Relaxed point defects in ScVO4 (I41/a)

Each is one defect in a periodic cell, named by the atoms that it adds and removes. Nearby atoms may have rearranged, and its site needn't be the most stable one. Unless it was free, the lattice is the bulk crystal's, which may come from another functional.

Na in place of one Sc atom (NaO64Sc15V16, charge +2), loosely relaxed in HSE06:
96
Lattice="-9.7023 0 0 0 -9.7023 0 -4.8512 -4.8512 10.6206" pbc="T T T"
O -8.518 -0.56 0.202
O -1.333 -6.765 0.31
O -3.679 -5.26 0.46
O -5.899 -1.952 0.464
O -1.073 -2.043 0.475
O -3.684 -0.395 0.48
O -6.101 -6.752 0.588
O -8.525 -5.522 0.655
V -7.481 -1.575 0.987
Na -9.883 -8.497 1.161
Sc -4.825 -8.503 1.227
V -2.46 -6.099 1.332
Sc -9.743 -3.776 1.348
Sc -4.693 -3.56 1.261
V -2.384 -1.247 1.279
V -7.157 -5.915 1.578
O -6.465 -4.465 1.999
O -6.812 -9.693 2.051
O -7.917 -8.846 2.246
O -3.265 -7.398 2.206
O -1.63 -4.858 2.21
O -3.155 -2.491 2.196
O -8.265 -2.381 2.285
O -1.632 -9.897 2.37
O -6.073 -7.063 3.049
O -4.253 -9.568 3.1
O -10.437 -7.289 3.145
O -8.695 -5.036 3.079
O -4.143 -4.815 3.091
O -5.665 -2.357 3.145
O -10.482 -2.696 3.236
O -8.723 -9.362 3.305
V -9.715 -11.004 3.818
Sc -2.447 -8.488 3.945
V -4.858 -10.873 4.037
V -9.734 -6.082 4.05
V -4.941 -6.015 3.989
Sc -2.483 -3.667 4.007
Sc -7.302 -3.543 4.03
Sc -7.189 -8.416 4.379
O -8.455 -11.593 4.784
O -3.529 -11.644 4.816
O -10.796 -10.184 4.803
O -3.708 -6.87 4.813
O -6.171 -5.173 4.831
O -11.016 -5.263 4.852
O -6.086 -10.064 4.98
O -8.458 -6.853 4.953
O -10.981 -7.696 5.718
O -3.648 -4.42 5.7
O -8.511 -4.323 5.723
O -3.504 -9.261 5.773
O -6.056 -7.571 5.848
O -10.994 -2.865 5.823
O -6.114 -2.808 5.756
O -8.381 -9.238 5.923
V -4.788 -8.487 6.641
V -9.71 -8.415 6.646
Sc -12.129 -6.031 6.645
V -4.859 -3.618 6.618
Sc -12.103 -10.924 6.663
Sc -7.241 -10.876 6.702
Sc -7.334 -5.979 6.665
V -9.726 -3.585 6.697
O -4.044 -12.063 7.459
O -8.893 -11.97 7.477
O -10.508 -9.66 7.514
O -5.568 -9.705 7.53
O -8.962 -7.157 7.537
O -10.519 -4.887 7.514
O -5.664 -4.892 7.464
O -4.033 -7.284 7.589
O -12.944 -4.892 8.295
O -8.137 -4.805 8.333
O -6.463 -12.07 8.389
O -11.277 -12.031 8.394
O -11.346 -7.163 8.426
O -6.52 -7.168 8.419
O -12.883 -9.795 8.499
O -7.985 -9.706 8.485
V -12.114 -13.338 9.189
Sc -9.64 -10.88 9.24
V -12.004 -8.529 9.238
Sc -4.907 -5.986 9.184
V -7.321 -13.292 9.256
Sc -4.824 -10.966 9.302
V -7.182 -8.454 9.334
Sc -9.689 -6.002 9.275
O -13.336 -12.581 10.029
O -6.173 -14.211 10.064
O -10.857 -14.064 10.132
O -8.622 -12.533 10.14
O -10.721 -9.229 10.076
O -5.851 -9.224 10.14
O -8.441 -7.644 10.196
O -13.109 -7.826 10.416

Na in place of one Sc atom (NaO64Sc15V16), loosely relaxed in HSE06:
96
Lattice="-9.7023 0 0 0 -9.7023 0 -4.8512 -4.8512 10.6206" pbc="T T T"
O -1.292 -6.755 0.303
O -8.425 -0.55 0.276
O -5.953 -1.971 0.443
O -6.134 -6.822 0.486
O -3.748 -5.293 0.485
O -1.079 -1.943 0.481
O -3.722 -0.408 0.493
O -8.549 -5.35 0.601
Na -9.762 -8.616 1.219
Sc -4.868 -8.482 1.315
V -2.413 -6.048 1.315
Sc -9.696 -3.56 1.337
Sc -4.796 -3.592 1.268
V -7.248 -1.169 1.278
V -2.413 -1.187 1.319
V -7.252 -6.001 1.448
O -6.452 -4.682 2.145
O -6.566 -9.532 2.164
O -1.59 -4.78 2.151
O -3.18 -2.482 2.175
O -8.027 -2.413 2.176
O -3.031 -7.335 2.305
O -1.786 -9.746 2.362
O -8.265 -7.25 2.48
O -9.623 -6.98 2.836
O -5.733 -7.223 3.021
O -4.062 -4.791 3.111
O -10.461 -2.502 3.142
O -5.589 -2.407 3.084
O -8.926 -9.723 3.239
O -4.193 -9.576 3.167
O -8.769 -4.607 3.191
Sc -2.437 -3.619 3.907
V -4.853 -10.897 4.032
Sc -7.296 -8.559 4.043
V -4.864 -6.043 3.966
Sc -7.175 -3.494 3.969
V -9.708 -10.945 4.061
Sc -2.533 -8.596 4.064
V -9.439 -5.757 4.233
O -10.999 -5.356 4.732
O -3.554 -11.69 4.826
O -6.121 -5.264 4.821
O -8.427 -11.756 4.918
O -10.989 -10.173 4.94
O -6.166 -10.176 4.89
O -3.66 -6.881 4.872
O -8.346 -6.876 4.99
O -10.972 -7.713 5.674
O -8.589 -4.549 5.701
O -3.584 -4.433 5.727
O -6.096 -2.881 5.749
O -8.443 -9.304 5.816
O -3.62 -9.322 5.778
O -6.104 -7.74 5.761
O -10.976 -2.926 5.76
V -9.729 -8.484 6.612
Sc -12.177 -6.1 6.636
V -4.84 -3.685 6.624
Sc -7.29 -10.95 6.663
Sc -12.129 -10.942 6.672
V -4.877 -8.515 6.656
Sc -7.285 -6.102 6.683
V -9.748 -3.647 6.679
O -8.926 -12.09 7.512
O -4.078 -12.098 7.468
O -5.656 -9.772 7.522
O -10.509 -9.71 7.523
O -8.959 -7.254 7.529
O -4.073 -7.277 7.53
O -5.639 -4.954 7.465
O -10.549 -4.939 7.474
O -12.948 -4.911 8.345
O -11.308 -12.093 8.364
O -6.507 -12.116 8.373
O -12.923 -9.836 8.435
O -11.377 -7.209 8.389
O -6.507 -7.223 8.392
O -8.144 -4.883 8.355
O -8.059 -9.794 8.455
V -12.144 -13.352 9.231
V -12.124 -8.523 9.236
V -7.346 -13.339 9.265
Sc -4.884 -10.965 9.281
Sc -9.704 -10.906 9.306
V -7.271 -8.499 9.276
Sc -9.738 -6.062 9.297
Sc -4.856 -6.074 9.282
O -13.358 -12.543 10.048
O -6.149 -14.194 10.06
O -10.86 -14.092 10.135
O -10.863 -9.258 10.132
O -5.988 -9.207 10.14
O -13.374 -7.826 10.15
O -8.615 -12.556 10.176
O -8.503 -7.69 10.163

Na in place of one Sc atom (NaO64Sc15V16, charge -1, atomic moments summing to 0.9 μB), relaxed in HSE06:
96
Lattice="-9.7023 0 0 0 -9.7023 0 -4.8512 -4.8512 10.6206" pbc="T T T"
O -1.277 -6.711 0.316
O -8.407 -0.529 0.347
O -3.733 -5.284 0.449
O -3.728 -0.452 0.426
O -5.985 -6.849 0.464
O -8.608 -5.296 0.472
O -5.993 -2.01 0.464
O -1.133 -1.916 0.531
Na -9.724 -8.47 1.311
Sc -4.84 -8.459 1.283
V -7.292 -6.073 1.306
V -2.435 -6.048 1.312
Sc -4.896 -3.7 1.292
V -2.519 -1.284 1.305
V -7.263 -1.222 1.336
Sc -9.699 -3.646 1.35
O -6.444 -9.647 2.225
O -3.166 -7.351 2.181
O -6.511 -4.807 2.189
O -1.648 -4.763 2.18
O -8.058 -2.513 2.176
O -3.268 -2.549 2.166
O -7.937 -7.234 2.311
O -1.923 -9.777 2.412
O -3.976 -9.635 3.039
O -5.547 -7.384 3.147
O -8.945 -4.783 3.144
O -4.078 -4.828 3.105
O -5.645 -2.514 3.117
O -8.924 -9.742 3.153
O -10.502 -7.251 3.201
O -10.493 -2.48 3.154
V -4.848 -10.959 3.934
V -9.697 -10.935 4.047
Sc -7.281 -8.494 3.957
V -4.851 -6.074 3.995
V -9.701 -6.046 4.048
Sc -7.305 -3.668 3.969
Sc -2.405 -3.669 3.962
Sc -2.387 -8.404 4.06
O -3.558 -11.665 4.782
O -6.034 -10.148 4.838
O -6.147 -5.31 4.829
O -8.392 -11.725 4.875
O -10.925 -10.084 4.938
O -8.439 -6.873 4.906
O -3.566 -6.81 4.89
O -10.99 -5.243 4.891
O -3.609 -4.374 5.742
O -6.081 -2.867 5.736
O -8.387 -9.292 5.77
O -3.568 -9.251 5.764
O -10.966 -7.667 5.807
O -6.102 -7.722 5.759
O -8.453 -4.435 5.762
O -10.949 -2.836 5.768
Sc -12.095 -10.887 6.648
Sc -7.259 -10.937 6.646
V -9.678 -8.502 6.61
V -4.837 -8.482 6.636
Sc -7.279 -6.074 6.641
V -9.701 -3.638 6.642
Sc -12.14 -6.029 6.653
V -4.848 -3.621 6.656
O -8.894 -12.082 7.498
O -4.045 -12.028 7.465
O -10.452 -9.723 7.525
O -5.627 -9.735 7.509
O -8.917 -7.274 7.529
O -4.072 -7.215 7.511
O -10.501 -4.9 7.505
O -5.644 -4.913 7.48
O -11.296 -12.058 8.378
O -6.455 -12.093 8.352
O -12.895 -9.753 8.402
O -8.034 -9.791 8.424
O -11.37 -7.191 8.443
O -6.496 -7.179 8.414
O -12.94 -4.865 8.37
O -8.1 -4.919 8.37
V -12.103 -13.321 9.247
V -7.289 -13.348 9.224
V -7.28 -8.475 9.249
Sc -9.684 -10.922 9.302
Sc -4.848 -10.907 9.29
V -12.142 -8.479 9.285
Sc -9.725 -6.057 9.291
Sc -4.846 -6.034 9.283
O -10.84 -14.106 10.135
O -6.092 -14.149 10.079
O -8.552 -12.578 10.123
O -13.301 -12.497 10.083
O -6.015 -9.164 10.142
O -13.43 -7.755 10.134
O -10.887 -9.278 10.161
O -8.514 -7.698 10.163

Na in place of one Sc atom (NaO64Sc15V16, charge -2), loosely relaxed in HSE06:
96
Lattice="-9.7023 0 0 0 -9.7023 0 -4.8512 -4.8512 10.6206" pbc="T T T"
O -1.282 -6.741 0.321
O -8.42 -0.533 0.323
O -5.991 -6.847 0.478
O -8.591 -5.301 0.474
O -3.715 -5.279 0.459
O -5.986 -1.996 0.458
O -1.109 -1.973 0.475
O -3.71 -0.428 0.477
Na -9.702 -8.488 1.324
Sc -4.851 -8.488 1.314
V -7.279 -6.055 1.329
V -2.432 -6.066 1.32
Sc -9.701 -3.637 1.334
Sc -4.851 -3.638 1.324
V -7.269 -1.208 1.319
V -2.422 -1.218 1.329
O -6.513 -9.598 2.172
O -3.186 -7.379 2.173
O -6.492 -4.772 2.19
O -1.64 -4.777 2.171
O -8.06 -2.497 2.171
O -3.208 -2.501 2.19
O -1.746 -9.771 2.327
O -7.956 -7.204 2.327
O -4.132 -9.632 3.144
O -5.568 -7.342 3.144
O -8.935 -4.772 3.144
O -4.061 -4.811 3.104
O -10.467 -2.501 3.144
O -5.639 -2.462 3.104
O -8.876 -9.728 3.187
O -10.527 -7.246 3.186
V -9.697 -10.929 4.023
V -4.859 -10.914 3.994
Sc -7.286 -8.487 3.969
Sc -2.415 -8.488 3.968
V -4.841 -6.061 3.994
V -9.705 -6.046 4.023
Sc -7.287 -3.642 3.955
Sc -2.413 -3.631 3.955
O -3.565 -11.682 4.835
O -6.135 -5.293 4.835
O -8.424 -11.732 4.885
O -10.948 -10.109 4.908
O -6.134 -10.14 4.866
O -8.453 -6.865 4.907
O -3.565 -6.834 4.865
O -10.977 -5.243 4.885
O -3.607 -4.409 5.738
O -6.095 -2.866 5.739
O -8.423 -9.28 5.793
O -3.588 -9.266 5.763
O -10.98 -7.696 5.792
O -6.113 -7.711 5.764
O -8.443 -4.432 5.769
O -10.961 -2.842 5.769
Sc -12.111 -10.906 6.637
Sc -7.268 -10.929 6.632
V -9.701 -8.488 6.633
V -4.85 -8.488 6.634
Sc -7.292 -6.069 6.637
Sc -12.134 -6.048 6.631
V -9.702 -3.637 6.635
V -4.85 -3.637 6.637
O -8.906 -12.079 7.499
O -4.057 -12.06 7.476
O -10.472 -9.732 7.53
O -5.628 -9.749 7.505
O -8.93 -7.243 7.53
O -4.073 -7.226 7.504
O -10.499 -4.896 7.5
O -5.644 -4.916 7.476
O -11.307 -12.064 8.383
O -6.471 -12.091 8.361
O -12.9 -9.773 8.403
O -8.045 -9.773 8.434
O -11.359 -7.203 8.433
O -6.504 -7.202 8.404
O -12.933 -4.885 8.361
O -8.097 -4.912 8.382
V -12.112 -13.336 9.245
V -7.292 -13.342 9.245
Sc -9.696 -10.924 9.314
Sc -4.852 -10.924 9.3
V -12.127 -8.498 9.275
V -7.277 -8.479 9.275
Sc -9.708 -6.052 9.314
Sc -4.851 -6.053 9.3
O -6.092 -14.163 10.081
O -10.839 -14.106 10.125
O -8.566 -12.573 10.124
O -13.312 -12.515 10.081
O -5.995 -9.205 10.125
O -13.408 -7.771 10.124
O -10.874 -9.276 10.165
O -8.527 -7.699 10.165

Na in place of one Sc atom (NaO64Sc15V16, charge +1, atomic moments summing to 0.8 μB), loosely relaxed in HSE06:
96
Lattice="-9.7023 0 0 0 -9.7023 0 -4.8512 -4.8512 10.6206" pbc="T T T"
O -1.312 -6.75 0.299
O -8.539 -0.517 0.301
O -6.148 -6.856 0.486
O -3.748 -5.321 0.488
O -5.877 -2.016 0.46
O -1.022 -1.904 0.471
O -3.749 -0.407 0.486
O -8.555 -5.349 0.582
Na -9.838 -8.57 1.246
Sc -4.83 -8.454 1.339
V -2.405 -6.039 1.33
Sc -9.695 -3.557 1.316
Sc -4.749 -3.633 1.297
V -7.122 -1.156 1.25
V -2.408 -1.173 1.29
V -7.252 -5.989 1.43
O -1.571 -4.765 2.143
O -6.438 -4.679 2.147
O -7.986 -2.31 2.114
O -6.538 -9.563 2.182
O -3.141 -2.476 2.16
O -1.8 -9.743 2.342
O -3.017 -7.34 2.308
O -8.243 -7.23 2.465
O -9.587 -6.947 2.827
O -5.706 -7.231 3.028
O -4.029 -4.794 3.106
O -10.418 -2.481 3.129
O -5.578 -2.397 3.078
O -8.943 -9.682 3.24
O -4.192 -9.574 3.18
O -8.751 -4.569 3.171
Sc -2.412 -3.602 3.907
V -4.848 -10.891 4.046
V -4.849 -6.045 3.965
Sc -7.142 -3.499 3.986
V -9.695 -10.924 4.062
Sc -2.534 -8.595 4.079
Sc -7.302 -8.549 4.076
V -9.425 -5.725 4.222
O -10.991 -5.353 4.722
O -3.55 -11.694 4.835
O -6.107 -5.263 4.815
O -8.408 -11.752 4.902
O -10.995 -10.167 4.936
O -6.166 -10.172 4.897
O -3.65 -6.877 4.877
O -8.351 -6.876 4.98
O -10.978 -7.711 5.687
O -8.583 -4.55 5.692
O -3.572 -4.433 5.74
O -8.455 -9.309 5.816
O -3.629 -9.325 5.787
O -6.1 -7.742 5.757
O -10.971 -2.919 5.758
O -6.078 -2.878 5.751
V -9.742 -8.493 6.619
Sc -12.178 -6.108 6.64
V -4.831 -3.689 6.63
Sc -7.293 -10.958 6.654
Sc -12.133 -10.944 6.668
V -4.884 -8.523 6.662
Sc -7.293 -6.108 6.669
V -9.749 -3.654 6.675
O -8.933 -12.107 7.51
O -4.072 -12.109 7.491
O -5.672 -9.778 7.531
O -10.524 -9.723 7.524
O -8.961 -7.271 7.54
O -4.073 -7.281 7.53
O -5.656 -4.955 7.457
O -10.562 -4.928 7.495
O -8.152 -4.902 8.342
O -11.31 -12.109 8.393
O -6.525 -12.12 8.374
O -12.938 -9.829 8.439
O -11.37 -7.209 8.402
O -6.511 -7.231 8.362
O -12.986 -4.922 8.365
O -8.074 -9.815 8.456
V -12.186 -13.35 9.23
V -12.121 -8.529 9.238
V -7.271 -8.517 9.248
Sc -4.912 -6.09 9.214
V -7.374 -13.342 9.252
Sc -4.907 -10.964 9.269
Sc -9.716 -10.909 9.306
Sc -9.721 -6.079 9.274
O -6.188 -14.191 10.064
O -13.407 -12.583 10.067
O -10.864 -9.268 10.14
O -5.981 -9.189 10.129
O -11.051 -14.217 10.234
O -8.669 -12.588 10.16
O -13.345 -7.797 10.165
O -8.458 -7.693 10.168
